Relaxed structures from a DFT study of these cases:
- MoCl5 adsorbed on a full inhibitor layer of butanethiol (bound by BuSH + OH* → C4H9S* + H2O; 4.1 per nm²) on amorphous WO3 with 4.1 OH per nm² (a model of tungsten's native oxide)
- the reaction MoCl5 → MoCl4* + Cl* at a full inhibitor layer of butanethiol (bound by BuSH + OH* → C4H9S* + H2O; 4.1 per nm²) on amorphous WO3 with 4.1 OH per nm² (a model of tungsten's native oxide)
- the reaction [C4H9S]* + MoCl5 → Cl* + [C4H9S]MoCl4 at a full inhibitor layer of butanethiol (bound by BuSH + OH* → C4H9S* + H2O; 4.1 per nm²) on amorphous WO3 with 4.1 OH per nm² (a model of tungsten's native oxide)
- MoCl5 adsorbed on a full inhibitor layer of butanethiol (bound by BuSH + OH* → C4H9S* + H2O; 4.1 per nm²), less one molecule per cell, on amorphous WO3 with 4.1 OH per nm² (a model of tungsten's native oxide)
- the reaction [C4H9S]* + MoCl5 → Cl* + [C4H9S]MoCl4 at a full inhibitor layer of butanethiol (bound by BuSH + OH* → C4H9S* + H2O; 4.1 per nm²), less one molecule per cell, on amorphous WO3 with 4.1 OH per nm² (a model of tungsten's native oxide)
- the reaction MoCl5 → MoCl4* + Cl* at a full inhibitor layer of butanethiol (bound by BuSH + OH* → C4H9S* + H2O; 4.1 per nm²), less one molecule per cell, on amorphous WO3 with 4.1 OH per nm² (a model of tungsten's native oxide)
- the reaction O-H* + MoCl5 → O-MoCl4* + HCl at a full inhibitor layer of butanethiol (bound by BuSH + OH* → C4H9S* + H2O; 4.1 per nm²), less one molecule per cell, on amorphous WO3 with 4.1 OH per nm² (a model of tungsten's native oxide)

They can include metastable forms and reference structures, such as a clean host or a free molecule. Learned potentials proposed many of the starting structures, and made any amorphous part.

A slab (C20ClH45O69S5W24), relaxed in r2SCAN+rVV10 with the first 41 atoms held:
164
Lattice="13 0 0 -6.5 11.2583 0 0 0 30" pbc="T T F"
O 9.265 6.312 6
O 4.03 7.802 6.834
O 5.083 1.396 6.901
O 6.802 7.093 6.995
W 8.525 6.497 7.505
O 9.619 2.319 7.848
W 5.19 7.299 7.954
O -4.59 11.031 8.09
O 8.461 4.839 8.161
O -3.351 7.589 8.39
W 5.209 1.922 8.495
O -0.436 8.037 8.541
O 4.078 3.421 8.591
O 6.772 2.964 8.651
O 0 2.267 8.779
O 4.562 5.848 8.786
O 1.914 5.646 9.039
W 8.707 3.062 9.056
O 5.324 8.605 9.173
O 6.236 0.538 9.312
O -2.498 9.727 9.434
O 3.776 1.086 9.534
O 7.17 6.813 9.628
W -1.751 8.041 9.59
W 3.143 4.679 9.686
W -3.952 10.958 9.659
O -5.116 9.355 10.006
O -2.032 6.262 10.066
O 8.383 1.628 10.191
O 9.856 3.882 10.182
O 2.038 3.284 10.321
W 0.402 2.379 10.408
O 1.269 0.734 10.642
W 6.707 8.163 10.662
O -0.513 4.042 10.75
W 7.045 0.512 11.014
O 11.819 1.503 11.228
O 2.555 7.682 11.188
O 1.342 10.29 11.179
O 3.686 5.254 11.291
O -0.996 8.367 11.286
O 5.669 9.827 11.242
W -1.948 4.993 11.401
O 5.315 7.299 11.668
O -3.458 10.456 11.746
O 5.405 0.224 11.777
O 9.284 5.7 12.062
O 7.843 7.899 12.133
W 5.142 11.197 12.217
W 3.567 7.036 12.39
O 7.317 1.716 12.525
O 3.228 1.793 12.478
O -1.041 6.064 12.475
O 3.475 10.998 12.655
O 10.596 3.574 12.755
W 3.841 0.272 12.92
W -0.784 8.222 13.234
O 1.002 8.655 13.235
O 0.464 2.422 13.402
W 8.704 6.842 13.364
O -2.733 7.703 13.416
O 2.326 6.105 13.489
O 3.644 8.458 13.574
O -1.358 9.771 13.716
O 6.071 10.987 13.69
O 4.549 5.627 14.005
O 7.142 6.053 13.967
O 5.291 1.114 14.176
O 1.301 11.176 14.231
W 2.266 9.692 14.317
W 6.911 1.838 14.391
O -3.776 11.027 14.38
W 10.245 3.644 14.512
O 6.444 3.541 14.594
O 9.536 5.278 14.566
O -4.773 8.417 14.739
O 8.881 2.476 14.795
O 1.189 4.465 14.771
W 2.932 5.08 15.039
O 11.444 1.845 15.102
W 0.341 2.733 15.103
O -1.137 4.118 15.204
S -0.586 7.168 15.294
O 3.734 10.59 15.277
S 2.853 2.635 15.383
W 6.003 5.521 15.413
W -4.963 10.058 15.461
O 0.62 0.832 15.719
O 1.741 8.967 15.767
W 11.714 0.126 15.941
H -1.275 9.34 16.121
O 6.269 9.824 16.092
O 4.449 4.745 16.18
O 5.974 7.048 16.156
H -2.497 8.081 16.401
C -1.43 8.314 16.454
H 4.017 1.079 16.699
S 6.71 1.086 16.658
S 2.082 6.21 16.81
O -4.09 9.946 16.909
C 3.312 1.865 16.981
S 7.604 4.733 16.955
H 8.985 1.712 17.184
H 8.332 7.013 17.218
H 3.858 7.758 17.244
H 2.373 1.41 17.299
Cl 0.297 3.168 17.519
O 11.312 0.431 17.562
C 8.105 1.453 17.773
H 4.847 3.14 17.783
C 3.422 6.932 17.809
H 0.186 8.332 17.849
H 4.172 6.148 17.928
C 8.171 6.19 17.916
C -0.887 8.119 17.857
C 3.884 2.727 18.087
H 2.387 10.744 18.14
H -1.007 7.075 18.172
H 7.816 2.337 18.345
H 3.207 3.56 18.299
H 9.14 5.889 18.325
H -1.473 10.085 18.472
H 6.254 6.864 18.583
C 8.385 0.281 18.7
H -2.663 8.857 18.827
C -1.589 9.058 18.833
C 7.22 6.604 19.025
H 2.147 8.185 19.024
H 4.669 0.987 19.072
H 7.956 8.621 19.097
H 0.939 11.12 19.065
C 2.883 7.386 19.155
C 4.083 1.873 19.338
H 10.075 1.325 19.523
H 1.397 5.869 19.536
H 3.113 1.511 19.696
H 7.05 5.76 19.704
H 3.73 7.839 19.684
C 7.755 7.805 19.8
C 9.238 0.723 19.887
H 3.022 5.425 20.008
C 2.309 6.258 20.003
H 5.778 2.991 20.088
H 3.95 10.209 20.055
C -1.039 8.936 20.246
H -4.284 7.545 20.258
H 0.027 9.178 20.273
C 4.802 2.643 20.437
H 5.842 8.607 20.419
H 8.636 1.372 20.534
H -1.155 7.919 20.629
H 4.229 3.522 20.744
C 3.279 10.802 20.681
C 6.782 8.28 20.87
H -1.551 9.613 20.933
H 2.473 10.146 21.023
H 4.962 2.025 21.322
C 2.022 6.698 21.431
H 7.187 9.124 21.431
H 1.306 7.522 21.452
H 6.553 7.482 21.58
H 3.841 11.129 21.557
H 2.935 7.043 21.922
H 1.608 5.882 22.024

A slab (C20Cl5H46MoO70S5W24, net moment 1 μB), relaxed in r2SCAN+rVV10 with the first 41 atoms held:
171
Lattice="13 0 0 -6.5 11.2583 0 0 0 30" pbc="T T F"
O 9.265 6.312 6
O 4.03 7.802 6.834
O 5.083 1.396 6.901
O 6.802 7.093 6.995
W 8.525 6.497 7.505
O 9.619 2.319 7.848
W 5.19 7.299 7.954
O -4.59 11.031 8.09
O 8.461 4.839 8.161
O -3.351 7.589 8.39
W 5.209 1.922 8.495
O -0.436 8.037 8.541
O 4.078 3.421 8.591
O 6.772 2.964 8.651
O 0 2.267 8.779
O 4.562 5.848 8.786
O 1.914 5.646 9.039
W 8.707 3.062 9.056
O 5.324 8.605 9.173
O 6.236 0.538 9.312
O -2.498 9.727 9.434
O 3.776 1.086 9.534
O 7.17 6.813 9.628
W -1.751 8.041 9.59
W 3.143 4.679 9.686
W -3.952 10.958 9.659
O -5.116 9.355 10.006
O -2.032 6.262 10.066
O 8.383 1.628 10.191
O 9.856 3.882 10.182
O 2.038 3.284 10.321
W 0.402 2.379 10.408
O 1.269 0.734 10.642
W 6.707 8.163 10.662
O -0.513 4.042 10.75
W 7.045 0.512 11.014
O 11.819 1.503 11.228
O 2.555 7.682 11.188
O 1.342 10.29 11.179
O 3.686 5.254 11.291
O -0.996 8.367 11.286
O 5.696 9.833 11.29
W -1.925 4.941 11.46
O 5.263 7.302 11.627
O 5.379 0.166 11.757
O -3.489 10.401 11.776
O 9.23 5.711 12.002
O 7.721 7.888 12.22
W 5.119 11.229 12.185
W 3.574 7.024 12.369
O 7.219 1.723 12.5
O -1.017 6.109 12.486
O 3.201 1.702 12.571
O 3.456 10.97 12.642
O 0.558 2.567 12.812
O 10.625 3.72 12.75
W 3.873 0.188 12.931
W -0.759 8.197 13.192
W 8.76 6.787 13.339
O -2.742 7.75 13.273
O 1.021 8.762 13.256
O 2.23 6.122 13.51
O 3.625 8.453 13.546
O -1.352 9.727 13.739
O 6.061 11.2 13.674
O 4.516 5.727 13.952
O 7.214 5.884 13.997
O 5.245 1.06 14.197
O 7.953 0.061 14.262
W 2.336 9.783 14.252
W 6.832 1.88 14.375
O 2.413 3.637 14.374
O 8.721 2.792 14.452
W 0.664 3.027 14.502
O -3.718 10.896 14.492
O 9.69 5.441 14.579
O 6.242 3.501 14.734
W 10.21 3.709 14.711
O -0.793 4.091 14.655
O 11.031 1.799 14.89
O -4.627 8.09 14.948
W 2.897 5.358 15.098
O 3.964 10.466 15.234
W 5.95 5.633 15.338
S -0.561 7.123 15.271
O 0.539 1.546 15.5
W 11.794 0.346 15.647
W -4.596 9.749 15.599
O 1.8 9.123 15.752
O 5.771 7.216 15.914
O 6.706 10.256 15.985
O 4.309 4.749 16.09
O 2.781 6.887 16.058
H 2.277 7.759 16.065
H -0.648 9.391 16.145
C -0.897 8.411 16.55
S 7.206 1.193 16.602
S 1.092 4.512 16.685
H -1.97 8.365 16.734
S 10.177 3.586 17.025
H 5.451 2.785 17.121
O -3.735 9.689 17.068
S 7.134 4.984 17.247
H 4.948 1.101 17.35
H -2.947 5.961 17.326
O 11.539 0.604 17.369
C 5.757 1.819 17.526
H 2.994 3.293 17.585
H -1.313 5.328 17.63
H 0.937 8.059 17.638
C -2.376 5.165 17.816
C -0.131 8.15 17.835
C 1.977 3.484 17.932
H 1.428 2.543 17.991
H 6.503 7.191 18.008
H -0.451 7.208 18.283
H -0.022 10.227 18.307
C 7.137 6.405 18.419
H 8.168 6.772 18.444
Cl 4.132 9.162 18.453
H 2.189 6.264 18.616
H 3.696 5.408 18.794
C -0.345 9.308 18.808
C 6.09 1.927 19.005
H -1.414 9.423 19.021
H 6.942 2.603 19.13
Cl -5.938 10.468 19.07
Cl 9.329 0.849 19.329
C 1.958 4.222 19.261
C -2.682 5.031 19.301
C 2.711 5.548 19.257
H 6.402 0.952 19.39
H 4.623 3.429 19.417
H 9.25 4.834 19.431
Mo 4.896 11.17 19.374
H 4.042 1.787 19.649
H 0.919 4.385 19.567
H -2.163 4.15 19.69
H -2.733 7.159 19.696
C 4.905 2.445 19.807
H 5.655 5.617 19.764
C 6.683 5.99 19.808
H 1.513 9.027 19.889
H 2.388 3.549 20.012
H -1.193 6.393 20.036
Cl -0.708 1.949 20.107
C -2.276 6.254 20.115
C 0.444 9.129 20.098
H 7.299 5.162 20.178
H 6.089 7.958 20.429
H 3.387 7.08 20.642
H 0.123 8.236 20.641
C 2.862 6.123 20.657
C 6.759 7.167 20.778
H 7.77 7.591 20.755
H 0.317 9.985 20.764
H 1.884 6.287 21.119
C 5.214 2.549 21.294
H 3.417 5.438 21.303
H 6.054 3.226 21.471
Cl 4.693 10.348 21.481
C -2.655 6.102 21.582
H 5.482 1.574 21.706
H 9.268 5.964 21.695
H 4.358 2.925 21.856
H -2.162 5.231 22.02
H 5.377 6.378 22.249
C 6.394 6.772 22.202
H -2.369 6.981 22.162
H 7.066 6 22.586
H 6.45 7.63 22.873

A slab (C20Cl5H46MoO70S5W24, net moment 1 μB), relaxed in r2SCAN+rVV10 with the first 41 atoms held:
171
Lattice="13 0 0 -6.5 11.2583 0 0 0 30" pbc="T T F"
O 9.265 6.312 6
O 4.03 7.802 6.834
O 5.083 1.396 6.901
O 6.802 7.093 6.995
W 8.525 6.497 7.505
O 9.619 2.319 7.848
W 5.19 7.299 7.954
O -4.59 11.031 8.09
O 8.461 4.839 8.161
O -3.351 7.589 8.39
W 5.209 1.922 8.495
O -0.436 8.037 8.541
O 4.078 3.421 8.591
O 6.772 2.964 8.651
O 0 2.267 8.779
O 4.562 5.848 8.786
O 1.914 5.646 9.039
W 8.707 3.062 9.056
O 5.324 8.605 9.173
O 6.236 0.538 9.312
O -2.498 9.727 9.434
O 3.776 1.086 9.534
O 7.17 6.813 9.628
W -1.751 8.041 9.59
W 3.143 4.679 9.686
W -3.952 10.958 9.659
O -5.116 9.355 10.006
O -2.032 6.262 10.066
O 8.383 1.628 10.191
O 9.856 3.882 10.182
O 2.038 3.284 10.321
W 0.402 2.379 10.408
O 1.269 0.734 10.642
W 6.707 8.163 10.662
O -0.513 4.042 10.75
W 7.045 0.512 11.014
O 11.819 1.503 11.228
O 2.555 7.682 11.188
O 1.342 10.29 11.179
O 3.686 5.254 11.291
O -0.996 8.367 11.286
O 5.697 9.833 11.291
W -1.925 4.941 11.46
O 5.263 7.302 11.627
O 5.379 0.166 11.757
O -3.489 10.401 11.776
O 9.23 5.711 12.003
O 7.722 7.889 12.22
W 5.119 11.229 12.185
W 3.574 7.024 12.369
O 7.218 1.724 12.5
O -1.017 6.109 12.485
O 3.201 1.703 12.569
O 3.457 10.969 12.64
O 0.558 2.567 12.815
O 10.625 3.72 12.751
W 3.873 0.189 12.93
W -0.76 8.197 13.192
W 8.76 6.787 13.34
O -2.742 7.749 13.274
O 1.02 8.76 13.255
O 2.23 6.12 13.509
O 3.624 8.451 13.547
O -1.353 9.727 13.74
O 6.059 11.2 13.676
O 4.517 5.726 13.951
O 7.214 5.884 13.996
O 5.244 1.06 14.196
O 7.953 0.061 14.259
W 2.332 9.781 14.252
W 6.831 1.88 14.374
O 2.415 3.634 14.378
O 8.72 2.792 14.451
W 0.664 3.027 14.505
O -3.72 10.897 14.49
O 9.689 5.441 14.58
O 6.243 3.501 14.734
W 10.209 3.709 14.711
O -0.795 4.088 14.658
O 11.028 1.796 14.891
O -4.627 8.09 14.948
W 2.897 5.357 15.097
O 3.962 10.462 15.233
W 5.95 5.634 15.338
S -0.558 7.124 15.271
O 0.537 1.546 15.502
W 11.79 0.343 15.646
W -4.597 9.751 15.598
O 1.793 9.123 15.751
O 5.77 7.218 15.911
O 6.705 10.255 15.986
O 4.31 4.75 16.09
O 2.78 6.887 16.057
H 2.27 7.753 16.067
H -0.675 9.389 16.147
S 7.205 1.192 16.601
C -0.91 8.406 16.551
S 1.091 4.513 16.685
H -1.983 8.345 16.735
S 10.173 3.581 17.025
H 5.457 2.791 17.117
O -3.735 9.693 17.066
S 7.137 4.989 17.245
H 4.948 1.11 17.35
H -2.935 5.958 17.329
O 11.534 0.601 17.369
C 5.759 1.825 17.525
H 2.997 3.299 17.587
H -1.308 5.312 17.639
H 0.929 8.099 17.643
C -2.373 5.157 17.821
C -0.142 8.155 17.837
C 1.979 3.488 17.933
H 1.433 2.546 17.993
H 6.522 7.203 17.998
H -0.436 7.2 18.276
H -0.11 10.232 18.323
C 7.146 6.412 18.414
H 8.18 6.77 18.443
Cl 4.129 9.162 18.46
H 2.181 6.269 18.612
H 3.691 5.42 18.793
C -0.394 9.298 18.82
C 6.092 1.936 19.003
H -1.465 9.371 19.04
H 6.944 2.612 19.128
Cl -5.941 10.472 19.059
Cl 9.329 0.86 19.331
C 1.958 4.228 19.261
C -2.686 5.024 19.304
C 2.705 5.556 19.256
H 6.402 0.961 19.392
H 4.623 3.439 19.404
H 9.242 4.843 19.431
Mo 4.893 11.174 19.371
H 4.042 1.798 19.642
H 0.918 4.387 19.567
H -2.182 4.133 19.691
H -2.71 7.15 19.708
C 4.904 2.457 19.8
H 5.648 5.648 19.754
C 6.682 6.004 19.802
H 1.481 9.086 19.887
H 2.39 3.557 20.013
H -1.178 6.363 20.037
Cl -0.706 1.951 20.105
C -2.262 6.237 20.122
C 0.41 9.14 20.103
H 7.283 5.165 20.172
H 6.123 7.982 20.422
H 3.373 7.096 20.637
H 0.131 8.228 20.637
C 2.853 6.136 20.654
C 6.776 7.178 20.773
H 7.795 7.582 20.754
H 0.25 9.982 20.779
H 1.874 6.296 21.115
C 5.207 2.57 21.287
H 3.411 5.455 21.302
H 6.038 3.258 21.466
Cl 4.697 10.352 21.48
C -2.637 6.084 21.589
H 5.485 1.6 21.705
H 9.284 5.963 21.707
H 4.343 2.937 21.845
H -2.156 5.203 22.02
H 5.37 6.424 22.239
C 6.398 6.789 22.195
H -2.333 6.954 22.172
H 7.048 5.997 22.577
H 6.477 7.643 22.869

A slab (C20H46O70S5W24), relaxed in r2SCAN+rVV10 with the first 41 atoms held:
165
Lattice="13 0 0 -6.5 11.2583 0 0 0 30" pbc="T T F"
O 9.265 6.312 6
O 4.03 7.802 6.834
O 5.083 1.396 6.901
O 6.802 7.093 6.995
W 8.525 6.497 7.505
O 9.619 2.319 7.848
W 5.19 7.299 7.954
O -4.59 11.031 8.09
O 8.461 4.839 8.161
O -3.351 7.589 8.39
W 5.209 1.922 8.495
O -0.436 8.037 8.541
O 4.078 3.421 8.591
O 6.772 2.964 8.651
O 0 2.267 8.779
O 4.562 5.848 8.786
O 1.914 5.646 9.039
W 8.707 3.062 9.056
O 5.324 8.605 9.173
O 6.236 0.538 9.312
O -2.498 9.727 9.434
O 3.776 1.086 9.534
O 7.17 6.813 9.628
W -1.751 8.041 9.59
W 3.143 4.679 9.686
W -3.952 10.958 9.659
O -5.116 9.355 10.006
O -2.032 6.262 10.066
O 8.383 1.628 10.191
O 9.856 3.882 10.182
O 2.038 3.284 10.321
W 0.402 2.379 10.408
O 1.269 0.734 10.642
W 6.707 8.163 10.662
O -0.513 4.042 10.75
W 7.045 0.512 11.014
O 11.819 1.503 11.228
O 2.555 7.682 11.188
O 1.342 10.29 11.179
O 3.686 5.254 11.291
O -0.996 8.367 11.286
O 5.656 9.832 11.235
W -1.912 4.957 11.455
O 5.262 7.3 11.632
O 5.373 0.213 11.763
O -3.481 10.39 11.779
O 9.24 5.724 11.963
O 7.729 7.89 12.203
W 5.133 11.214 12.183
W 3.571 7.014 12.365
O 7.267 1.691 12.54
O -1.002 6.126 12.484
O 3.163 1.667 12.635
O 3.469 10.963 12.675
O 0.477 2.575 12.811
O 10.658 3.756 12.773
W 3.868 0.158 12.951
W -0.719 8.194 13.187
W 8.773 6.767 13.326
O -2.747 7.751 13.3
O 1.041 8.727 13.289
O 2.231 6.134 13.505
O 3.658 8.447 13.559
O 6.135 11.076 13.617
O -1.324 9.736 13.694
O 4.501 5.663 13.901
O 7.162 5.894 13.916
O 5.247 1.059 14.225
O 2.263 3.646 14.243
W 2.413 9.768 14.293
O 1.392 11.227 14.295
W 6.859 1.805 14.403
O 8.861 2.66 14.529
W 0.529 2.956 14.517
O 9.622 5.424 14.544
O -3.693 10.826 14.524
O 11.402 1.938 14.68
W 10.258 3.703 14.712
O 6.363 3.453 14.758
O -0.754 4.234 14.768
O 8.29 8.093 14.925
W 2.905 5.238 15.034
O 3.932 10.631 15.231
W 5.948 5.611 15.286
S -0.617 7.198 15.326
O 0.688 1.405 15.459
W -4.676 9.732 15.598
W 11.873 0.406 15.659
O 1.939 9.024 15.776
O 5.742 7.181 15.891
O 4.358 4.647 16.01
H 2.21 7.587 16.031
O 2.655 6.687 16.096
H -0.28 9.494 16.073
O 6.622 10.212 16.056
C -0.873 8.655 16.427
H -1.927 8.913 16.352
S 7.305 1.088 16.625
H 2.91 2.239 16.646
S 1.391 4.121 16.801
S 10.122 3.565 17.017
S 7.269 4.995 17.108
O -3.858 9.6 17.09
H -1.007 5.063 17.229
O 11.528 0.874 17.256
H 5.824 2.862 17.372
H 8.663 6.904 17.401
C 2.52 2.844 17.47
C 6.199 1.935 17.804
H 3.358 3.382 17.918
C -1.852 4.802 17.864
H 6.997 7.264 17.859
H 0.511 7.948 17.922
C -0.52 8.313 17.862
H 5.347 1.267 17.958
H 0.93 1.507 18.029
H -2.478 5.693 17.975
C 7.796 6.528 17.953
H -1.164 7.504 18.219
H 3.175 0.355 18.297
H -0.004 10.318 18.404
C 1.794 1.989 18.494
H -1.705 9.933 18.629
C -0.69 9.54 18.755
H 7.866 2.738 18.883
H -0.813 3.349 19.04
C 2.708 0.931 19.101
C 6.95 2.181 19.105
C -1.408 4.252 19.209
H 1.401 2.633 19.289
H 0.273 5.571 19.426
C 8.15 6.25 19.403
H 7.267 1.222 19.531
H 8.839 5.399 19.463
H -3.335 7.775 19.498
H -5.322 10.711 19.481
H 3.521 1.423 19.645
H 5.806 3.904 19.675
H 10.714 3.936 19.786
H 7.248 5.951 19.948
C -0.604 5.269 20.008
H 8.083 8.311 20.004
C -4.539 11.243 20.027
C 6.123 2.956 20.124
C -4.221 7.469 20.067
H -1.205 6.174 20.15
C -0.43 9.241 20.224
H 5.207 2.404 20.357
H 0.576 8.839 20.372
H -3.866 10.498 20.457
H -1.14 8.505 20.611
H 1.487 0.527 20.849
H -0.523 10.142 20.834
H 0.449 3.835 21.247
H 7.818 3.772 21.203
C 6.9 3.217 21.408
C -0.174 4.725 21.363
C -3.85 7.207 21.52
H -3.131 6.387 21.601
H 7.185 2.278 21.889
H 0.398 5.463 21.926
H -1.041 4.441 21.965
H -3.403 8.089 21.983
H 6.312 3.794 22.124
H 8.27 6.932 22.106

A slab (C20H46O70S5W24), relaxed in r2SCAN+rVV10 with the first 41 atoms held:
165
Lattice="13 0 0 -6.5 11.2583 0 0 0 30" pbc="T T F"
O 9.265 6.312 6
O 4.03 7.802 6.834
O 5.083 1.396 6.901
O 6.802 7.093 6.995
W 8.525 6.497 7.505
O 9.619 2.319 7.848
W 5.19 7.299 7.954
O -4.59 11.031 8.09
O 8.461 4.839 8.161
O -3.351 7.589 8.39
W 5.209 1.922 8.495
O -0.436 8.037 8.541
O 4.078 3.421 8.591
O 6.772 2.964 8.651
O 0 2.267 8.779
O 4.562 5.848 8.786
O 1.914 5.646 9.039
W 8.707 3.062 9.056
O 5.324 8.605 9.173
O 6.236 0.538 9.312
O -2.498 9.727 9.434
O 3.776 1.086 9.534
O 7.17 6.813 9.628
W -1.751 8.041 9.59
W 3.143 4.679 9.686
W -3.952 10.958 9.659
O -5.116 9.355 10.006
O -2.032 6.262 10.066
O 8.383 1.628 10.191
O 9.856 3.882 10.182
O 2.038 3.284 10.321
W 0.402 2.379 10.408
O 1.269 0.734 10.642
W 6.707 8.163 10.662
O -0.513 4.042 10.75
W 7.045 0.512 11.014
O 11.819 1.503 11.228
O 2.555 7.682 11.188
O 1.342 10.29 11.179
O 3.686 5.254 11.291
O -0.996 8.367 11.286
O 5.68 9.827 11.266
W -1.911 4.954 11.455
O 5.264 7.301 11.635
O 5.372 0.177 11.755
O -3.49 10.386 11.782
O 9.253 5.727 11.983
O 7.733 7.879 12.212
W 5.123 11.22 12.182
W 3.572 7.021 12.369
O 7.22 1.71 12.517
O -0.996 6.119 12.48
O 3.178 1.678 12.595
O 3.46 10.961 12.662
O 0.53 2.583 12.8
O 10.642 3.743 12.759
W 3.871 0.169 12.939
W -0.717 8.198 13.188
O 1.041 8.757 13.247
W 8.786 6.783 13.334
O -2.726 7.748 13.308
O 2.227 6.137 13.532
O 3.635 8.441 13.557
O 6.099 11.16 13.636
O -1.331 9.726 13.721
O 4.503 5.667 13.906
O 7.222 5.83 13.93
O 5.239 1.057 14.202
O 7.932 0.038 14.281
O 2.391 3.643 14.331
W 2.376 9.791 14.276
W 6.836 1.849 14.393
O 8.733 2.774 14.446
W 0.645 3.03 14.489
O -3.709 10.868 14.518
O 9.681 5.435 14.568
W 10.215 3.689 14.697
O -0.762 4.138 14.699
O 11.083 1.842 14.79
O 6.281 3.473 14.787
O 8.31 8.093 14.922
W 2.905 5.329 15.098
W 5.955 5.65 15.255
S -0.517 7.157 15.299
O 3.94 10.497 15.251
O 0.557 1.527 15.47
W -4.649 9.743 15.597
W 11.789 0.396 15.67
O 5.744 7.261 15.741
O 1.808 9.075 15.741
H 2.217 7.693 16.046
O 6.67 10.268 16.031
O 4.344 4.757 16.072
O 2.74 6.833 16.102
H -0.775 9.442 16.088
C -0.971 8.462 16.522
S 7.251 1.121 16.612
H -2.043 8.35 16.677
H 2.804 2.458 16.759
S 1.281 4.347 16.788
S 10.166 3.613 17.022
O -3.821 9.624 17.085
S 7.134 5.176 17.234
H -3.013 5.993 17.154
O 11.476 0.77 17.299
H 5.73 2.899 17.251
C 2.35 3.058 17.552
H -1.385 5.428 17.592
H 7.26 7.535 17.617
C 6.067 1.972 17.712
C -2.453 5.248 17.728
H 0.836 8.424 17.692
H 5.2 1.31 17.811
C -0.237 8.315 17.843
H 4.786 6.723 17.94
H 0.654 1.807 17.956
H 3.154 3.584 18.073
H 2.859 0.526 18.212
C 6.925 6.702 18.235
H -0.401 7.321 18.267
H 5.618 9.042 18.315
H -0.588 10.37 18.331
C 1.526 2.192 18.489
C 5.504 6.945 18.731
H 3.214 8.514 18.695
C -0.714 9.395 18.815
H 7.644 2.803 18.89
C 2.335 1.019 19.037
H -1.787 9.281 18.998
C 6.722 2.238 19.058
H 7.618 6.597 19.073
H -5.806 10.871 19.061
C -2.855 5.238 19.196
H -3.18 7.367 19.228
C 5.322 8.402 19.153
H 1.139 2.802 19.312
H 9.104 4.905 19.274
H 5.425 3.899 19.445
H 7.016 1.291 19.526
C 3.883 8.715 19.536
H 5.28 6.273 19.567
H 3.11 1.387 19.717
H -2.258 4.494 19.733
C -5.044 11.255 19.743
H 3.768 9.765 19.809
C -2.705 6.604 19.856
H -1.646 6.869 19.906
C 5.806 3.027 19.988
H 5.999 8.641 19.981
H 1.12 9.569 19.954
C 0.059 9.377 20.126
H -4.457 10.405 20.099
H 4.934 2.42 20.25
H 3.55 8.105 20.38
H 0.941 0.438 20.6
H -0.024 8.408 20.625
H -0.313 10.137 20.816
H 7.375 4.12 21.003
H 8.622 6.442 21.234
C 6.523 3.481 21.251
C -3.303 6.64 21.256
H -3.154 7.613 21.726
H 6.908 2.628 21.815
H 5.861 4.046 21.91
H -2.844 5.884 21.898
